Relaxed surfaces of Er2Se3O9 (P-1)

Miller indices refer to the conventional cell with roughly a = 6.8 Å, b = 7.8 Å, c = 8.9 Å, alpha = 69.9°, beta = 75.8°, gamma = 63.9°. A slab's termination, or an adsorbate's site, needn't be the most stable one. Unless it was free, the lattice is the bulk crystal's, which may come from another functional.

A (111) slab (8 Er, 36 O and 12 Se atoms), relaxed in r2SCAN:
56
Lattice="7.7567 0 0 -3.5082 8.8486 0 0 0 27.3233" pbc="T T F"
O 2.844 4.286 7.885
O 2.858 6.958 7.92
Se 1.858 5.619 8.123
O 4.662 2.226 8.477
Se 3.657 0.895 8.741
O 1.146 8.664 9.519
Er 3.732 3.735 9.865
O 1.974 5.575 9.889
O 2.706 1.682 10.012
Se -0.669 2.73 9.964
Er 3.095 7.791 9.959
O 4.561 5.835 10.085
O 7.306 1.067 10.309
O -0.633 6.107 10.644
O 5.737 3.227 10.857
O 0.597 3.223 11.029
O -2.533 7.987 11.067
Se -2.134 6.322 11.324
Er 1.517 1.148 11.882
Er 0.997 5.297 11.908
O 2.122 7.375 11.894
O 2.998 3.999 12.018
O 3.651 0.385 12.214
Se 1.165 8.254 13.068
O -0.417 1.679 13.255
O 0.202 6.88 13.444
O -0.54 4.365 13.472
Se 6.268 2.955 13.58
Se 3.082 3.809 13.743
O 2.134 2.399 13.852
O -2.116 8.732 13.879
O 2.01 5.084 14.068
Se 4.677 7.358 14.255
O -2.058 6.379 15.109
O 6.352 2.765 15.305
Er 0.597 1.467 15.416
Er 0.077 5.616 15.441
O 3.72 8.238 15.429
Se 3.728 0.441 16
O 0.997 3.54 16.295
O 0.619 7.626 16.256
O 3.613 3.536 16.466
O 2.227 0.657 16.679
O 2.044 5.697 17.014
O 4.789 0.929 17.239
O -1.112 5.082 17.311
O -0.381 1.189 17.434
Se 2.262 4.034 17.359
Er 2.747 7.822 17.365
Er 5.618 3.029 17.458
O 4.696 6.948 17.804
Se -2.064 5.869 18.583
O 4.688 4.537 18.846
Se -0.265 1.145 19.2
O 6.506 2.478 19.438
O 2.984 8.654 19.404

A (100) slab (8 Er, 36 O and 12 Se atoms), relaxed in r2SCAN:
56
Lattice="7.8249 0 0 3.189 8.3134 0 0 0 27.8661" pbc="T T F"
O 4.627 3.058 7.735
O 6.692 0.204 8.217
Se 4.888 4.521 8.544
O 3.36 5.179 8.836
Se 8.118 0.779 8.906
Er 5.162 1.578 9.294
O 7.403 2.202 9.566
O 7.96 7.684 9.74
O 2.974 1.843 9.904
O 5.338 3.787 10.066
O 3.563 7.981 10.233
Er 9.888 6.165 10.303
Se 6.611 6.872 10.419
O 1.66 4.035 10.877
O 7.591 5.564 10.938
Se 2.564 2.643 11.317
O 5.656 1.568 11.543
Er 7.191 3.446 11.546
O 3.832 5.852 11.711
O 1.153 1.831 11.833
O 6.292 7.717 11.842
O 9.646 7.39 12.241
Er 4.158 8.014 12.51
Se 5.705 0.472 12.843
O 5.529 4.236 12.908
Se 4.053 4.929 13.164
O 7.125 1.086 13.575
O 8.041 3.789 13.717
O 4.275 6.343 14.149
O 2.002 0.733 14.291
Se 8.262 5.203 14.702
Se 3.422 1.346 15.024
O 6.787 5.896 14.958
Er 8.158 2.118 15.356
O 2.67 2.742 15.625
O 6.024 2.416 16.024
O 3.338 8.301 16.033
O 8.483 4.28 16.155
O 3.47 0.251 16.323
Er 5.125 6.687 16.32
Se 9.752 7.489 16.549
O 4.725 4.568 16.928
O 2.831 6.098 16.989
Se 5.705 3.261 17.447
O 0.928 2.151 17.633
Er 2.428 3.968 17.563
O 6.978 6.345 17.8
O 9.342 8.289 17.962
O 4.356 2.448 18.126
O 4.912 7.93 18.3
Er 3.965 0.24 18.572
Se 1.008 1.04 18.96
O 8.956 4.953 19.03
Se 7.428 5.611 19.322
O 2.435 1.615 19.649
O 7.689 7.074 20.131

A (10-1) slab (12 Er, 54 O and 18 Se atoms), relaxed in r2SCAN:
84
Lattice="7.8249 0 0 -1.5936 10.7929 0 0 0 29.5049" pbc="T T F"
O 0.486 9.083 7.417
Se -1.009 8.733 8.104
O 2.966 10.363 8.117
O 3.352 6.821 8.155
O 4.468 4.346 8.316
Se 4.825 5.993 8.271
Se 3.288 0.61 8.716
O 6.238 10.207 8.708
Er 1.973 8.315 8.982
O 4.369 1.684 9.534
O -0.336 7.951 9.503
Er 6.065 0.122 9.715
O 5.254 6.089 9.964
O 1.251 10.37 9.961
O 6.885 2.077 10.215
O 3.772 8.816 10.255
Er 5.056 3.779 10.409
O -0.472 4.494 10.355
O 1.619 6.78 10.542
Se 0.399 3.059 10.663
O 2.947 4.429 10.916
Er -0.706 6.652 11.304
Se 2.515 5.862 11.682
O 4.317 10.543 11.947
Se 4.032 8.821 11.968
O 5.486 8.067 12.09
O 4.928 2.413 12.25
O 0.325 2.786 12.345
O 5.699 5.093 12.374
O 1.091 5.422 12.498
O -1.03 10.619 12.75
O 0.19 8.158 12.908
Se 0.436 9.885 12.949
Se 3.523 2.012 13.135
Er 6.731 1.249 13.479
O 3.098 3.466 13.873
Se 5.717 4.893 14.061
O 4.406 1.174 14.348
Er 0.968 4.074 14.301
O 6.495 3.411 14.387
O -0.708 5.825 14.4
O 0.619 9.929 14.674
O 0.683 1.838 14.831
O 2.01 5.942 15.104
O 2.631 8.356 15.118
Er 0.334 7.693 15.203
O 4.721 10.593 15.157
Se 3.41 6.873 15.444
O 6.029 8.301 15.631
Er 2.395 10.518 16.025
Se 5.603 9.755 16.37
Se 0.866 1.882 16.556
O 1.112 3.609 16.597
O 2.332 1.148 16.755
O 0.211 6.345 17.007
O 3.428 6.674 17.131
O 0.977 8.981 17.16
O 4.199 9.354 17.255
O 3.641 3.7 17.415
Se 5.095 2.946 17.537
O 4.81 1.224 17.558
Se 6.611 5.905 17.823
Er 2.008 5.115 18.201
O 6.18 7.338 18.589
Se 0.903 8.708 18.841
O -0.317 4.987 18.962
O 1.774 7.273 19.15
Er 4.071 7.988 19.096
O 5.355 2.951 19.25
O 2.242 9.69 19.29
O 0.051 1.397 19.543
O 3.872 5.678 19.541
Er 4.655 0.852 19.79
O 1.638 3.816 20.002
O 4.758 10.083 19.971
Er 7.154 3.452 20.523
Se 7.432 0.364 20.789
O 2.889 1.56 20.797
Se 4.301 5.774 21.234
O 4.659 7.42 21.189
O 6.161 1.404 21.388
Se 2.311 3.034 21.4
O 5.774 4.946 21.35
O 0.816 2.684 22.088

A (010) slab (8 Er, 36 O and 12 Se atoms), relaxed in r2SCAN:
56
Lattice="6.8226 0 0 -2.1608 8.638 0 0 0 28.5943" pbc="T T F"
O 3.543 6.051 7.604
O 1.409 1.39 7.981
Se 2.839 4.577 8.056
O 1.171 4.834 8.05
Se -0.06 1.911 8.544
O -0.585 7.186 8.908
Se 0.588 8.397 9.021
O 6.136 0.526 9.349
Er 4.095 6.996 9.503
O 3.045 4.828 9.795
O 1.774 7.336 9.923
O 0.317 2.821 9.993
Er 0.789 5.105 10.233
O 2.375 0.585 10.478
O -1.223 5.89 11.135
O 4.038 7.811 11.743
Er 0.703 1.517 11.938
Er 1.745 8.356 12.038
O 5.251 1.619 12.166
O 0.832 3.759 12.18
O 1.68 6.07 12.156
Se -1.657 6.758 12.541
O 2.844 1.677 12.83
Se 4.161 2.801 12.814
O -0.474 7.938 12.755
Se 1.638 4.787 13.299
O 0.307 1.633 14.172
O 2.226 8.009 14.228
O 4.511 2.973 14.422
O 0.431 5.235 14.366
Se 1.019 8.457 15.296
Se 0.657 1.805 15.78
O 1.974 2.929 15.764
O 3.131 5.306 15.839
Se 4.314 6.486 16.054
O 3.986 0.846 16.414
O -0.433 2.987 16.428
O 0.976 7.174 16.438
Er 0.912 4.888 16.557
Er 4.114 3.089 16.657
O 5.442 5.433 16.852
O 3.879 7.354 17.459
O 2.442 4.021 18.116
Er 1.868 8.139 18.361
O 4.5 1.785 18.601
O 0.883 5.908 18.671
O -0.389 8.416 18.8
Er -1.438 6.247 19.091
O 5.504 4.08 19.246
Se 2.069 4.847 19.574
O 3.241 6.058 19.687
Se 4.878 2.694 20.05
Se 1.978 0.029 20.538
O 1.486 8.409 20.544
O 3.408 3.216 20.614
O -0.886 7.193 20.991
